Relaxed surfaces of La3Cu4Ge4 (Immm)

Miller indices refer to the conventional cell with roughly a = 4.3 Å, b = 6.7 Å, c = 14.3 Å. A slab's termination, or an adsorbate's site, needn't be the most stable one. Unless it was free, the lattice is the bulk crystal's, which may come from another functional.

A (121) slab with H added as an adsorbate (12 Cu, 12 Ge, 1 H and 9 La atoms), relaxed in r2SCAN with the first 18 atoms held:
34
Lattice="8.3175 0 0 -3.1994 9.8952 0 0 0 22.523" pbc="T T F"
Cu 1.873 8.91 6.925
Ge 5.534 1.37 7.022
Ge 1.54 2.811 7.001
La 0.7 5.792 7.1
La 0.022 0.041 7.214
Cu -0.824 3.019 7.371
Ge 3.562 7.157 7.524
La 4.268 4.042 7.67
Cu 6.027 6.796 7.656
Cu 3.106 1.112 7.963
Ge -0.497 8.437 8.038
Cu 6.345 2.145 9.217
Ge 6.751 4.749 9.44
Ge 2.633 6.019 9.663
La 2 9.175 9.65
Cu 0.204 6.647 9.948
La 1.171 3.332 10.012
Cu 2.139 0.018 10.075
Ge 3.949 1.996 10.346
La 5.415 7.424 10.28
Ge 8.027 0.628 10.408
Cu 4.43 4.465 10.587
Ge -0.317 8.117 11.926
Cu -0.796 5.519 12.017
La 6.281 2.465 12.445
Cu 3.162 3.718 12.489
Ge 3.955 9.31 12.491
Cu 1.475 9.656 12.694
Ge 5.127 5.254 12.845
La 2.318 6.619 12.785
La 1.774 0.885 12.934
Ge 0.783 3.833 12.981
Cu 5.714 7.581 12.998
H 4.254 1.121 13.485

A (121) slab with H added as an adsorbate (12 Cu, 12 Ge, 1 H and 9 La atoms), relaxed in r2SCAN with the first 18 atoms held:
34
Lattice="8.3175 0 0 -3.1994 9.8952 0 0 0 22.523" pbc="T T F"
Cu 1.873 8.91 6.925
Ge 5.534 1.37 7.022
Ge 1.54 2.811 7.001
La 0.7 5.792 7.1
La 0.022 0.041 7.214
Cu -0.824 3.019 7.371
Ge 3.562 7.157 7.524
La 4.268 4.042 7.67
Cu 6.027 6.796 7.656
Cu 3.106 1.112 7.963
Ge -0.497 8.437 8.038
Cu 6.345 2.145 9.217
Ge 6.751 4.749 9.44
Ge 2.633 6.019 9.663
La 2 9.175 9.65
Cu 0.204 6.647 9.948
La 1.171 3.332 10.012
Cu 2.139 0.018 10.075
Ge 3.955 1.988 10.315
La 5.41 7.422 10.283
Ge 8.03 0.624 10.403
Cu 4.302 4.449 10.644
Ge -0.355 8.088 11.946
Cu -0.765 5.498 12.011
La 6.297 2.523 12.411
Ge 3.978 9.368 12.549
Cu 1.547 9.459 12.541
Cu 3.31 3.523 12.739
Ge 5.159 5.281 12.813
La 2.35 6.518 12.763
La 1.777 0.889 12.922
Ge 0.836 3.819 12.958
Cu 5.677 7.606 13.017
H 3.928 2.13 13.39

A (121) slab (12 Cu, 12 Ge and 9 La atoms), relaxed in r2SCAN with the first 18 atoms held:
33
Lattice="8.3175 0 0 -3.1994 9.8952 0 0 0 22.523" pbc="T T F"
Cu 1.873 8.91 6.925
Ge 5.534 1.37 7.022
Ge 1.54 2.811 7.001
La 0.7 5.792 7.1
La 0.022 0.041 7.214
Cu -0.824 3.019 7.371
Ge 3.562 7.157 7.524
La 4.268 4.042 7.67
Cu 6.027 6.796 7.656
Cu 3.106 1.112 7.963
Ge -0.497 8.437 8.038
Cu 6.345 2.145 9.217
Ge 6.751 4.749 9.44
Ge 2.633 6.019 9.663
La 2 9.175 9.65
Cu 0.204 6.647 9.948
La 1.171 3.332 10.012
Cu 2.139 0.018 10.075
La 5.394 7.421 10.293
Ge 8.02 0.63 10.407
Cu 4.471 4.479 10.594
Ge 3.866 1.9 10.743
Cu -0.803 5.556 12.03
Ge -0.376 8.119 11.96
La 6.417 2.624 12.384
Cu 1.405 9.801 12.353
Cu 3.202 3.674 12.494
Ge 3.882 9.383 12.518
La 2.299 6.647 12.808
La 1.644 0.874 12.941
Ge 5.088 5.294 12.901
Ge 0.83 3.887 12.991
Cu 5.629 7.63 13.033
